Relaxed structures from a DFT study of these cases:
- (2,4-dimethylpentadienyl)(ethylcyclopentadienyl)ruthenium adsorbed on a full inhibitor layer of ethanol (bound by EtOH → C2H5O* + ½ H2; 6.7 per nm²) on bare TiN(100)
- the reaction [C2H5O]* + Ru(EtCp)(dmpd) → dmpd* + [C2H5O]Ru(EtCp) (Ru(EtCp)(dmpd) = (2,4-dimethylpentadienyl)(ethylcyclopentadienyl)ruthenium) at a full inhibitor layer of ethanol (bound by EtOH → C2H5O* + ½ H2; 6.7 per nm²) on bare TiN(100)
- the reaction Ru(EtCp)(dmpd) → Ru(dmpd)* + EtCp* (Ru(EtCp)(dmpd) = (2,4-dimethylpentadienyl)(ethylcyclopentadienyl)ruthenium) at a full inhibitor layer of ethanol (bound by EtOH → C2H5O* + ½ H2; 6.7 per nm²) on bare TiN(100)
- the reaction Ru(EtCp)(dmpd) → Ru(EtCp)* + dmpd* (Ru(EtCp)(dmpd) = (2,4-dimethylpentadienyl)(ethylcyclopentadienyl)ruthenium) at a full inhibitor layer of ethanol (bound by EtOH → C2H5O* + ½ H2; 6.7 per nm²) on bare TiN(100)
- (2,4-dimethylpentadienyl)(ethylcyclopentadienyl)ruthenium adsorbed on a full inhibitor layer of ethanol (bound by EtOH → C2H5O* + ½ H2; 6.7 per nm²), less one molecule per cell, on bare TiN(100)
- the reaction Ru(EtCp)(dmpd) → Ru(dmpd)* + EtCp* (Ru(EtCp)(dmpd) = (2,4-dimethylpentadienyl)(ethylcyclopentadienyl)ruthenium) at a full inhibitor layer of ethanol (bound by EtOH → C2H5O* + ½ H2; 6.7 per nm²), less one molecule per cell, on bare TiN(100)
- the reaction [C2H5O]* + Ru(EtCp)(dmpd) → dmpd* + [C2H5O]Ru(EtCp) (Ru(EtCp)(dmpd) = (2,4-dimethylpentadienyl)(ethylcyclopentadienyl)ruthenium) at a full inhibitor layer of ethanol (bound by EtOH → C2H5O* + ½ H2; 6.7 per nm²), less one molecule per cell, on bare TiN(100)
- the reaction Ru(EtCp)(dmpd) → Ru(EtCp)* + dmpd* (Ru(EtCp)(dmpd) = (2,4-dimethylpentadienyl)(ethylcyclopentadienyl)ruthenium) at a full inhibitor layer of ethanol (bound by EtOH → C2H5O* + ½ H2; 6.7 per nm²), less one molecule per cell, on bare TiN(100)

They can include metastable forms and reference structures, such as a clean host or a free molecule. Learned potentials proposed many of the starting structures, and made any amorphous part.

A slab (C38H80N80O12RuTi80), relaxed in r2SCAN+rVV10 with the first 80 atoms held:
291
Lattice="13.3585 0 0 0 13.3585 0 0 0 32.5" pbc="T T F"
N 0 0 6
N 6.679 0 6
Ti 4.676 0.668 6
Ti 11.355 0.668 6
N 2.672 1.336 6
N 9.351 1.336 6
Ti 0.668 2.004 6
Ti 7.347 2.004 6
N 5.343 2.672 6
N 12.023 2.672 6
Ti 3.34 3.34 6
Ti 10.019 3.34 6
N 1.336 4.008 6
N 8.015 4.008 6
Ti 6.011 4.676 6
Ti 12.691 4.676 6
N 4.008 5.343 6
N 10.687 5.343 6
Ti 2.004 6.011 6
Ti 8.683 6.011 6
N 0 6.679 6
N 6.679 6.679 6
Ti 4.676 7.347 6
Ti 11.355 7.347 6
N 2.672 8.015 6
N 9.351 8.015 6
Ti 0.668 8.683 6
Ti 7.347 8.683 6
N 5.343 9.351 6
N 12.023 9.351 6
Ti 3.34 10.019 6
Ti 10.019 10.019 6
N 1.336 10.687 6
N 8.015 10.687 6
Ti 6.011 11.355 6
Ti 12.691 11.355 6
N 4.008 12.023 6
N 10.687 12.023 6
Ti 2.004 12.691 6
Ti 8.683 12.691 6
Ti 0 0 8.112
Ti 6.679 0 8.112
N 4.676 0.668 8.112
N 11.355 0.668 8.112
Ti 2.672 1.336 8.112
Ti 9.351 1.336 8.112
N 0.668 2.004 8.112
N 7.347 2.004 8.112
Ti 5.343 2.672 8.112
Ti 12.023 2.672 8.112
N 3.34 3.34 8.112
N 10.019 3.34 8.112
Ti 1.336 4.008 8.112
Ti 8.015 4.008 8.112
N 6.011 4.676 8.112
N 12.691 4.676 8.112
Ti 4.008 5.343 8.112
Ti 10.687 5.343 8.112
N 2.004 6.011 8.112
N 8.683 6.011 8.112
Ti 0 6.679 8.112
Ti 6.679 6.679 8.112
N 4.676 7.347 8.112
N 11.355 7.347 8.112
Ti 2.672 8.015 8.112
Ti 9.351 8.015 8.112
N 0.668 8.683 8.112
N 7.347 8.683 8.112
Ti 5.343 9.351 8.112
Ti 12.023 9.351 8.112
N 3.34 10.019 8.112
N 10.019 10.019 8.112
Ti 1.336 10.687 8.112
Ti 8.015 10.687 8.112
N 6.011 11.355 8.112
N 12.691 11.355 8.112
Ti 4.008 12.023 8.112
Ti 10.687 12.023 8.112
N 2.004 12.691 8.112
N 8.683 12.691 8.112
Ti 4.67 0.64 10.222
Ti 11.35 0.679 10.22
N 9.347 1.333 10.243
Ti 0.667 2.007 10.217
Ti 7.347 2.003 10.231
N 5.346 2.673 10.245
Ti 3.343 3.331 10.224
Ti 10.026 3.368 10.221
N 1.334 4.02 10.236
Ti 12.652 4.647 10.213
Ti 6.02 4.711 10.223
Ti 2.042 6.039 10.217
Ti 8.676 5.974 10.223
N 0.003 6.669 10.234
Ti 4.669 7.317 10.221
Ti 11.351 7.36 10.224
N 9.349 8.013 10.246
Ti 0.669 8.684 10.216
Ti 7.35 8.683 10.227
N 5.347 9.351 10.243
Ti 3.343 10.009 10.22
Ti 10.026 10.045 10.222
N 1.333 10.699 10.233
Ti 12.65 11.326 10.211
Ti 6.019 11.39 10.222
Ti 8.675 12.648 10.224
Ti 2.043 12.719 10.211
N 0.002 13.348 10.233
N 6.683 0.005 10.263
N 2.675 1.342 10.257
N 12.019 2.666 10.258
N 8.013 4.001 10.264
N 4.011 5.336 10.266
N 10.684 5.351 10.265
N 6.683 6.685 10.261
N 2.675 8.02 10.255
N 12.02 9.346 10.258
N 8.012 10.679 10.268
N 4.011 12.016 10.264
N 10.683 12.029 10.266
Ti 13.355 0.014 12.199
Ti 9.354 1.34 12.21
Ti 5.342 2.668 12.215
Ti 1.332 3.993 12.212
Ti -0.001 6.699 12.202
Ti 9.357 8.019 12.217
Ti 5.34 9.349 12.209
Ti 1.339 10.674 12.203
N 4.671 0.681 12.315
N 11.361 0.675 12.294
N 0.665 2.003 12.292
N 7.347 1.999 12.307
N 3.334 3.331 12.311
N 10.024 3.324 12.311
N 6.017 4.665 12.308
N 12.704 4.675 12.305
N 1.988 6.013 12.324
N 8.683 6.02 12.307
N 4.673 7.361 12.311
N 11.364 7.36 12.314
N 0.669 8.684 12.293
N 7.347 8.681 12.298
N 3.335 10.01 12.307
N 10.027 10.005 12.322
N 6.007 11.342 12.297
N 12.705 11.36 12.308
N 1.984 12.691 12.311
N 8.682 12.696 12.306
Ti 10.707 5.332 12.535
Ti 3.991 5.352 12.541
Ti 3.991 12.03 12.536
Ti 10.698 12.018 12.542
Ti 2.664 1.345 12.56
Ti 12.031 2.664 12.592
Ti 8.006 4.005 12.575
Ti 6.696 6.678 12.57
Ti 2.669 8.025 12.568
Ti 12.031 9.352 12.572
Ti 8.004 10.671 12.608
Ti 6.693 13.349 12.566
O 6.65 0.097 14.381
O 2.507 1.31 14.382
O 12.09 2.647 14.391
O 8.043 3.9 14.377
O 4.011 5.187 14.36
O 10.73 5.494 14.356
O 6.666 6.803 14.376
O 2.554 8.004 14.386
O 12.233 9.443 14.39
O 7.958 10.636 14.379
O 3.957 11.878 14.352
O 10.7 12.227 14.362
H 10.559 0.88 14.736
H 4.366 3.214 14.77
H 10.429 7.48 14.755
H 4.159 9.899 14.846
H 0.031 4.912 14.904
H 0.811 9.891 14.908
H 0.623 0.793 15.009
H 1.186 3.545 15.034
H 6.264 8.688 15.046
H 13.008 11.25 14.95
H 4.883 0.795 15.137
H 6.222 1.966 15.09
H 1.989 6.191 15.125
H 1.857 12.866 15.086
H 9.112 13.272 15.116
C 1.682 0.579 15.25
C 4.604 4.212 15.178
H 5.693 4.349 15.155
C 10.216 6.492 15.198
H 0.736 7.461 15.166
H 4.926 7.52 15.166
C 13.135 10.181 15.176
C 10.211 13.279 15.152
C 5.963 0.915 15.292
H 8.492 2.125 15.282
H 9.773 3.354 15.294
H 9.125 6.374 15.265
C 1.813 7.255 15.315
C 6.01 7.643 15.29
C 4.391 10.897 15.251
C 8.693 3.202 15.402
H 5.481 10.984 15.355
C 0.332 4.052 15.503
C 12.514 3.109 15.638
H 10.159 10.007 15.665
C 8.11 10.637 15.763
H 8.993 8.697 15.89
H 11.68 3.633 16.122
H 8.281 11.666 16.095
C 9.239 9.721 16.173
H 7.172 10.303 16.226
H 12.773 2.245 16.266
H 0.656 4.415 16.482
H 11.947 6.538 16.478
H 2.622 10.998 16.475
H 2.998 4.127 16.615
C 4.077 4.281 16.598
C 10.863 6.435 16.569
C 3.707 11.049 16.595
C 10.705 13.165 16.582
H 11.798 13.18 16.611
C 6.335 0.565 16.718
C 1.967 0.937 16.695
C 6.421 7.334 16.717
C 2.218 7.599 16.734
C 12.905 9.943 16.655
C 8.215 3.668 16.764
H 7.399 0.74 16.903
H 3.021 0.759 16.919
H 1.751 1.989 16.893
H 7.152 3.458 16.899
H 8.365 4.743 16.871
H 3.278 7.384 16.881
H 7.488 7.505 16.87
H 2.047 8.655 16.944
H 12.981 8.882 16.898
H 11.914 10.292 16.942
H 6.121 12.874 16.924
H 4.295 5.25 17.049
H 6.207 6.291 16.955
H 10.365 12.232 17.037
H 10.645 5.487 17.065
H 3.956 12.006 17.054
H 10.334 0.643 17.182
H 4.542 3.503 17.211
H 10.494 7.247 17.201
H 0.287 10.489 17.247
H 9.383 9.753 17.258
H 4.008 10.245 17.272
H 1.362 0.324 17.37
H 5.762 1.174 17.422
H 1.642 7.005 17.449
H 5.874 7.972 17.416
H 8.769 3.157 17.557
H 6.013 10.954 18.151
H 8.318 12.343 18.377
C 6.727 10.878 18.956
H 11.049 10.941 19.052
C 7.944 11.607 19.075
H 7.196 1.872 19.296
H 3.513 12.785 19.279
H 5.078 1.048 19.799
C 6.605 10.041 20.101
C 11.054 10.855 20.14
H 8.587 1.557 20.349
C 7.532 1.837 20.334
H 5.791 9.361 20.306
C 8.585 11.228 20.29
H 3.315 11.335 20.277
C 3.427 12.42 20.304
H 10.936 9.799 20.39
H 12.03 11.184 20.5
H 10.066 12.742 20.489
C 5.405 0.555 20.711
H 2.509 12.831 20.737
H 7.46 2.847 20.75
C 9.928 11.69 20.755
Ru 6.626 12.104 20.823
C 7.757 10.248 20.932
C 4.614 12.808 21.144
C 6.722 0.874 21.161
H 9.971 11.632 21.845
H 7.987 9.732 21.852
C 7.308 0.194 22.272
C 5.017 12.005 22.256
H 8.381 0.341 22.379
H 4.483 11.062 22.353
H 6.796 0.113 23.22
H 5.272 12.447 23.209

A slab (C36H75N80O11RuTi80), relaxed in r2SCAN+rVV10 with the first 80 atoms held:
283
Lattice="13.3585 0 0 0 13.3585 0 0 0 30" pbc="T T F"
N 0 0 6
N 6.679 0 6
Ti 4.676 0.668 6
Ti 11.355 0.668 6
N 2.672 1.336 6
N 9.351 1.336 6
Ti 0.668 2.004 6
Ti 7.347 2.004 6
N 5.343 2.672 6
N 12.023 2.672 6
Ti 3.34 3.34 6
Ti 10.019 3.34 6
N 1.336 4.008 6
N 8.015 4.008 6
Ti 6.011 4.676 6
Ti 12.691 4.676 6
N 4.008 5.343 6
N 10.687 5.343 6
Ti 2.004 6.011 6
Ti 8.683 6.011 6
N 0 6.679 6
N 6.679 6.679 6
Ti 4.676 7.347 6
Ti 11.355 7.347 6
N 2.672 8.015 6
N 9.351 8.015 6
Ti 0.668 8.683 6
Ti 7.347 8.683 6
N 5.343 9.351 6
N 12.023 9.351 6
Ti 3.34 10.019 6
Ti 10.019 10.019 6
N 1.336 10.687 6
N 8.015 10.687 6
Ti 6.011 11.355 6
Ti 12.691 11.355 6
N 4.008 12.023 6
N 10.687 12.023 6
Ti 2.004 12.691 6
Ti 8.683 12.691 6
Ti 0 0 8.112
Ti 6.679 0 8.112
N 4.676 0.668 8.112
N 11.355 0.668 8.112
Ti 2.672 1.336 8.112
Ti 9.351 1.336 8.112
N 0.668 2.004 8.112
N 7.347 2.004 8.112
Ti 5.343 2.672 8.112
Ti 12.023 2.672 8.112
N 3.34 3.34 8.112
N 10.019 3.34 8.112
Ti 1.336 4.008 8.112
Ti 8.015 4.008 8.112
N 6.011 4.676 8.112
N 12.691 4.676 8.112
Ti 4.008 5.343 8.112
Ti 10.687 5.343 8.112
N 2.004 6.011 8.112
N 8.683 6.011 8.112
Ti 0 6.679 8.112
Ti 6.679 6.679 8.112
N 4.676 7.347 8.112
N 11.355 7.347 8.112
Ti 2.672 8.015 8.112
Ti 9.351 8.015 8.112
N 0.668 8.683 8.112
N 7.347 8.683 8.112
Ti 5.343 9.351 8.112
Ti 12.023 9.351 8.112
N 3.34 10.019 8.112
N 10.019 10.019 8.112
Ti 1.336 10.687 8.112
Ti 8.015 10.687 8.112
N 6.011 11.355 8.112
N 12.691 11.355 8.112
Ti 4.008 12.023 8.112
Ti 10.687 12.023 8.112
N 2.004 12.691 8.112
N 8.683 12.691 8.112
Ti 4.676 0.64 10.222
Ti 11.362 0.71 10.215
N 9.349 1.332 10.243
Ti 0.669 2.006 10.222
Ti 7.352 2.009 10.229
N 5.346 2.674 10.246
Ti 3.34 3.334 10.226
Ti 10.025 3.366 10.225
N 1.332 4.021 10.239
Ti 12.651 4.64 10.218
Ti 6.017 4.712 10.224
Ti 2.041 6.039 10.22
Ti 8.677 5.978 10.228
N 0.003 6.667 10.237
Ti 4.667 7.319 10.223
Ti 11.353 7.361 10.222
N 9.346 8.005 10.237
Ti 0.667 8.685 10.219
Ti 7.347 8.681 10.224
N 5.343 9.35 10.245
Ti 3.336 10.009 10.222
Ti 10.019 10.018 10.22
N 1.339 10.699 10.231
Ti 12.681 11.315 10.218
Ti 6.016 11.383 10.221
N 10.683 12.033 10.236
Ti 2.04 12.722 10.211
Ti 8.645 12.656 10.21
N 0.002 13.349 10.236
N 6.678 0.006 10.264
N 2.676 1.343 10.258
N 12.02 2.67 10.263
N 8.013 4.002 10.265
N 4.01 5.337 10.268
N 10.684 5.352 10.266
N 6.682 6.685 10.264
N 2.674 8.021 10.257
N 12.021 9.346 10.255
N 8.011 10.677 10.258
N 4.01 12.016 10.266
Ti 13.351 0.016 12.208
Ti 9.358 1.332 12.214
Ti 5.343 2.669 12.215
Ti 1.329 3.992 12.22
Ti 13.355 6.703 12.206
Ti 9.361 8.027 12.217
Ti 5.342 9.35 12.213
Ti 1.327 10.68 12.209
Ti 10.693 12.006 12.209
N 4.674 0.681 12.312
N 11.349 0.651 12.344
N 0.663 2.002 12.298
N 7.35 2 12.304
N 3.335 3.333 12.312
N 10.027 3.323 12.312
N 6.017 4.666 12.311
N 12.699 4.677 12.313
N 1.987 6.018 12.328
N 8.682 6.018 12.304
N 4.67 7.364 12.312
N 11.363 7.364 12.313
N 0.66 8.687 12.306
N 7.347 8.69 12.31
N 3.335 10.011 12.304
N 10.031 10.016 12.31
N 6.017 11.336 12.305
N 12.693 11.366 12.345
N 1.986 12.69 12.318
N 8.699 12.691 12.322
Ti 10.709 5.337 12.543
Ti 3.989 5.354 12.548
Ti 3.992 12.03 12.536
Ti 2.67 1.341 12.56
Ti 12.023 2.658 12.612
Ti 8.011 4.007 12.567
Ti 6.694 6.679 12.573
Ti 2.671 8.033 12.576
Ti 12.024 9.355 12.58
Ti 8.011 10.67 12.567
Ti 6.697 13.35 12.557
O 6.668 0.092 14.369
O 2.554 1.31 14.373
O 12.1 2.644 14.409
O 8.059 3.891 14.372
O 4.008 5.201 14.365
O 10.705 5.519 14.361
O 6.679 6.81 14.373
O 2.555 8.037 14.397
O 12.132 9.427 14.411
O 8.146 10.678 14.375
O 4.006 11.86 14.352
H 0.109 4.914 14.815
H 10.217 7.474 14.785
H 4.374 9.894 14.793
H 4.267 3.238 14.882
H 1.254 3.53 14.926
H 10.025 11.169 15.027
H 6.193 1.92 15.149
H 5.678 4.312 15.127
H 2.011 6.22 15.136
H 0.727 7.457 15.13
H 6.428 8.716 15.068
H 0.663 9.885 15.077
H 12.849 11.215 15.112
H 4.9 0.703 15.186
H 0.757 0.796 15.213
H 8.488 2.057 15.167
C 4.585 4.242 15.212
C 10.091 6.455 15.206
C 4.558 10.9 15.21
H 2.021 12.898 15.236
C 5.978 0.854 15.323
H 9.758 3.289 15.326
H 9.016 6.241 15.251
C 1.805 7.28 15.311
H 5.05 7.604 15.305
C 6.146 7.685 15.333
C 12.965 10.132 15.289
H 5.644 11.055 15.268
C 8.967 11.297 15.326
H 8.739 12.372 15.336
C 1.837 0.615 15.355
C 8.673 3.128 15.37
C 0.421 4.057 15.413
C 12.6 3.131 15.621
H 11.797 3.674 16.136
H 12.877 2.282 16.258
H 0.789 4.431 16.373
H 11.8 6.604 16.505
H 2.841 10.797 16.504
C 10.725 6.427 16.584
C 3.917 10.971 16.583
C 6.409 0.466 16.723
H 9.838 0.935 16.705
C 2.27 1.079 16.731
C 8.121 3.503 16.734
H 3.062 4.382 16.736
C 4.148 4.445 16.651
C 6.678 7.361 16.716
C 2.156 7.644 16.74
H 9.042 9.639 16.7
C 12.634 9.799 16.731
C 8.75 10.692 16.697
H 2.083 2.148 16.846
H 7.037 3.379 16.756
H 7.755 7.527 16.766
H 11.669 12.353 16.813
H 7.479 0.631 16.862
H 3.339 0.904 16.865
H 3.22 7.475 16.916
H 1.934 8.691 16.948
H 12.8 8.739 16.928
H 11.586 10.024 16.943
H 6.208 12.768 16.908
H 8.347 4.547 16.959
H 4.463 5.423 17.017
H 6.479 6.318 16.968
H 7.693 10.754 16.968
H 4.075 11.952 17.035
H 10.57 5.455 17.059
H 10.294 7.199 17.225
H 4.34 10.21 17.242
H 4.586 3.676 17.293
C 10.676 0.903 17.385
H 1.589 7.023 17.439
H 13.259 10.381 17.414
C 11.65 13.233 17.438
H 1.726 0.544 17.51
H 5.872 1.056 17.471
H 8.548 2.871 17.515
H 6.2 8 17.464
H 9.331 11.23 17.45
C 10.997 1.869 18.387
C 12.58 0.198 18.478
H 10.46 2.785 18.588
H 1.172 2.902 18.796
H 0.078 12.966 18.769
H 13.161 4.011 18.876
C 12.182 1.443 19.068
H 7.803 0.466 19.167
Ru 10.598 13.303 19.386
C 0.423 3.331 19.464
H 11.149 10.51 19.471
H 8.113 12.122 19.696
C 8.455 13.148 19.713
H 9.408 10.841 19.841
C 10.426 11.2 19.901
C 12.924 2.233 20.099
H 0.941 3.917 20.225
H 8.339 2.34 20.478
H 0.195 1.562 20.69
H 12.209 2.686 20.791
C 9.083 0.364 20.858
H 12.901 11.187 20.906
C 10.895 11.94 21.026
C 8.709 1.748 21.316
C 10.183 13.081 21.507
C 12.233 11.635 21.643
H 9.55 2.275 21.771
H 7.903 1.693 22.055
H 12.713 12.526 22.053
H 10.667 0.29 22.298
H 12.114 10.91 22.455

A slab (C36H75N80O11RuTi80), relaxed in r2SCAN+rVV10 with the first 80 atoms held:
283
Lattice="13.3585 0 0 0 13.3585 0 0 0 30" pbc="T T F"
N 0 0 6
N 6.679 0 6
Ti 4.676 0.668 6
Ti 11.355 0.668 6
N 2.672 1.336 6
N 9.351 1.336 6
Ti 0.668 2.004 6
Ti 7.347 2.004 6
N 5.343 2.672 6
N 12.023 2.672 6
Ti 3.34 3.34 6
Ti 10.019 3.34 6
N 1.336 4.008 6
N 8.015 4.008 6
Ti 6.011 4.676 6
Ti 12.691 4.676 6
N 4.008 5.343 6
N 10.687 5.343 6
Ti 2.004 6.011 6
Ti 8.683 6.011 6
N 0 6.679 6
N 6.679 6.679 6
Ti 4.676 7.347 6
Ti 11.355 7.347 6
N 2.672 8.015 6
N 9.351 8.015 6
Ti 0.668 8.683 6
Ti 7.347 8.683 6
N 5.343 9.351 6
N 12.023 9.351 6
Ti 3.34 10.019 6
Ti 10.019 10.019 6
N 1.336 10.687 6
N 8.015 10.687 6
Ti 6.011 11.355 6
Ti 12.691 11.355 6
N 4.008 12.023 6
N 10.687 12.023 6
Ti 2.004 12.691 6
Ti 8.683 12.691 6
Ti 0 0 8.112
Ti 6.679 0 8.112
N 4.676 0.668 8.112
N 11.355 0.668 8.112
Ti 2.672 1.336 8.112
Ti 9.351 1.336 8.112
N 0.668 2.004 8.112
N 7.347 2.004 8.112
Ti 5.343 2.672 8.112
Ti 12.023 2.672 8.112
N 3.34 3.34 8.112
N 10.019 3.34 8.112
Ti 1.336 4.008 8.112
Ti 8.015 4.008 8.112
N 6.011 4.676 8.112
N 12.691 4.676 8.112
Ti 4.008 5.343 8.112
Ti 10.687 5.343 8.112
N 2.004 6.011 8.112
N 8.683 6.011 8.112
Ti 0 6.679 8.112
Ti 6.679 6.679 8.112
N 4.676 7.347 8.112
N 11.355 7.347 8.112
Ti 2.672 8.015 8.112
Ti 9.351 8.015 8.112
N 0.668 8.683 8.112
N 7.347 8.683 8.112
Ti 5.343 9.351 8.112
Ti 12.023 9.351 8.112
N 3.34 10.019 8.112
N 10.019 10.019 8.112
Ti 1.336 10.687 8.112
Ti 8.015 10.687 8.112
N 6.011 11.355 8.112
N 12.691 11.355 8.112
Ti 4.008 12.023 8.112
Ti 10.687 12.023 8.112
N 2.004 12.691 8.112
N 8.683 12.691 8.112
Ti 4.675 0.639 10.223
Ti 11.362 0.711 10.215
N 9.349 1.333 10.243
Ti 0.67 2.005 10.222
Ti 7.351 2.008 10.229
N 5.346 2.673 10.246
Ti 3.34 3.333 10.226
Ti 10.024 3.367 10.225
N 1.333 4.021 10.239
Ti 12.651 4.64 10.217
Ti 6.017 4.712 10.223
Ti 2.041 6.039 10.219
Ti 8.677 5.978 10.227
N 0.002 6.668 10.236
Ti 4.667 7.319 10.222
Ti 11.352 7.361 10.222
N 9.346 8.005 10.236
Ti 0.668 8.685 10.219
Ti 7.347 8.681 10.223
N 5.343 9.351 10.245
Ti 3.335 10.01 10.223
Ti 10.019 10.019 10.221
N 1.34 10.699 10.232
Ti 12.682 11.315 10.218
Ti 6.016 11.385 10.221
N 10.683 12.033 10.237
Ti 2.041 12.722 10.213
Ti 8.645 12.657 10.21
N 0.002 13.349 10.237
N 6.678 0.006 10.265
N 2.676 1.343 10.259
N 12.02 2.67 10.263
N 8.013 4.002 10.264
N 4.01 5.337 10.267
N 10.684 5.351 10.266
N 6.682 6.684 10.263
N 2.674 8.021 10.257
N 12.021 9.346 10.255
N 8.011 10.678 10.258
N 4.01 12.016 10.267
Ti 13.351 0.016 12.209
Ti 9.358 1.332 12.214
Ti 5.343 2.669 12.214
Ti 1.33 3.994 12.217
Ti 13.355 6.702 12.205
Ti 9.36 8.028 12.216
Ti 5.341 9.349 12.211
Ti 1.328 10.68 12.211
Ti 10.693 12.006 12.209
N 4.674 0.681 12.316
N 11.349 0.651 12.343
N 0.664 2.003 12.298
N 7.35 2 12.304
N 3.335 3.333 12.312
N 10.026 3.324 12.312
N 6.017 4.665 12.31
N 12.7 4.678 12.312
N 1.986 6.016 12.328
N 8.682 6.018 12.303
N 4.671 7.363 12.311
N 11.362 7.364 12.311
N 0.661 8.687 12.306
N 7.346 8.688 12.306
N 3.335 10.011 12.306
N 10.03 10.017 12.313
N 6.015 11.337 12.306
N 12.693 11.367 12.344
N 1.986 12.692 12.322
N 8.7 12.691 12.322
Ti 10.707 5.339 12.542
Ti 3.991 5.353 12.547
Ti 3.994 12.029 12.542
Ti 2.667 1.344 12.571
Ti 12.024 2.66 12.608
Ti 8.01 4.006 12.567
Ti 6.694 6.679 12.571
Ti 2.67 8.03 12.575
Ti 12.024 9.354 12.576
Ti 8.008 10.671 12.565
Ti 6.698 13.352 12.562
O 6.683 0.095 14.375
O 2.552 1.331 14.383
O 12.1 2.651 14.403
O 8.052 3.89 14.372
O 4.014 5.201 14.362
O 10.703 5.524 14.361
O 6.68 6.81 14.372
O 2.564 8.031 14.394
O 12.139 9.423 14.406
O 8.127 10.662 14.372
O 4.004 11.865 14.356
H 0.054 4.945 14.849
H 10.274 7.488 14.793
H 4.321 3.245 14.882
H 1.233 3.591 14.948
H 4.323 9.906 14.862
H 0.691 9.834 15.045
H 10.025 11.08 15.009
H 6.441 8.712 15.081
H 12.905 11.187 15.121
H 4.916 0.672 15.215
H 0.774 0.788 15.249
H 6.185 1.913 15.167
H 8.52 2.079 15.197
C 4.602 4.258 15.22
H 5.694 4.359 15.157
H 2.059 6.223 15.184
H 9.024 6.293 15.232
C 10.107 6.473 15.204
H 0.76 7.442 15.174
C 4.539 10.919 15.242
C 5.992 0.842 15.339
H 9.774 3.331 15.307
C 1.842 7.285 15.339
H 5.04 7.62 15.269
C 6.136 7.682 15.327
C 13.002 10.099 15.279
H 5.63 11.047 15.282
C 8.978 11.191 15.348
H 2.072 12.927 15.29
C 1.859 0.641 15.388
C 8.694 3.157 15.375
C 0.383 4.088 15.437
H 8.763 12.264 15.458
C 12.585 3.127 15.623
H 11.769 3.639 16.148
H 12.884 2.272 16.242
H 0.734 4.456 16.405
H 11.798 6.554 16.531
H 11.346 12.272 16.494
C 4.126 4.446 16.648
C 10.717 6.412 16.591
H 9.061 9.412 16.554
H 2.84 10.908 16.566
C 3.92 11.062 16.619
C 6.446 0.457 16.734
C 8.164 3.557 16.74
H 3.043 4.328 16.71
C 6.62 7.332 16.721
C 2.218 7.692 16.749
C 12.687 9.749 16.72
C 8.793 10.466 16.665
H 9.688 0.99 16.83
C 2.286 1.144 16.753
H 7.095 3.348 16.819
H 7.701 7.463 16.801
H 7.503 0.687 16.875
H 3.369 1.057 16.859
H 2.016 2.193 16.882
H 8.312 4.626 16.898
H 3.287 7.541 16.908
H 1.989 8.742 16.929
H 12.823 8.681 16.892
H 6.31 12.745 16.898
H 4.382 5.442 17.012
H 6.384 6.294 16.958
H 11.653 10.005 16.959
H 7.747 10.524 16.979
H 4.105 12.058 17.026
H 10.522 5.443 17.056
H 10.302 7.194 17.233
C 11.482 13.082 17.192
H 4.59 3.706 17.305
H 4.339 10.321 17.305
C 10.615 0.838 17.361
H 13.343 10.296 17.402
H 9.413 10.919 17.443
H 1.813 0.564 17.545
H 5.875 1.001 17.492
H 8.679 3.012 17.535
H 1.672 7.088 17.479
H 6.143 7.979 17.462
C 12.58 13.26 18.099
H 0.061 12.59 18.215
C 11.169 1.7 18.347
H 10.736 2.629 18.687
C 12.398 1.133 18.807
H 7.909 13.159 19.003
H 0.738 2.336 19.178
Ru 10.749 13.054 19.258
H 11.682 10.385 19.489
H 8.453 11.559 19.643
C 8.647 12.621 19.589
C 0.018 1.745 19.759
H 9.909 10.477 19.835
C 10.862 10.986 19.875
H 0.599 0.945 20.227
H 8.164 1.809 20.212
H 12.223 3.478 20.38
C 9.173 13.341 20.702
C 12.746 2.63 20.826
H 13.307 11.412 20.882
C 11.207 11.836 20.971
C 8.604 1.322 21.084
H 12.02 2.064 21.413
C 10.338 12.886 21.392
H 9.359 1.986 21.509
H 0.146 3.028 21.5
C 12.567 11.748 21.61
H 7.806 1.197 21.823
H 12.891 12.706 22.022
H 10.723 0.186 22.167
H 12.556 11.015 22.422
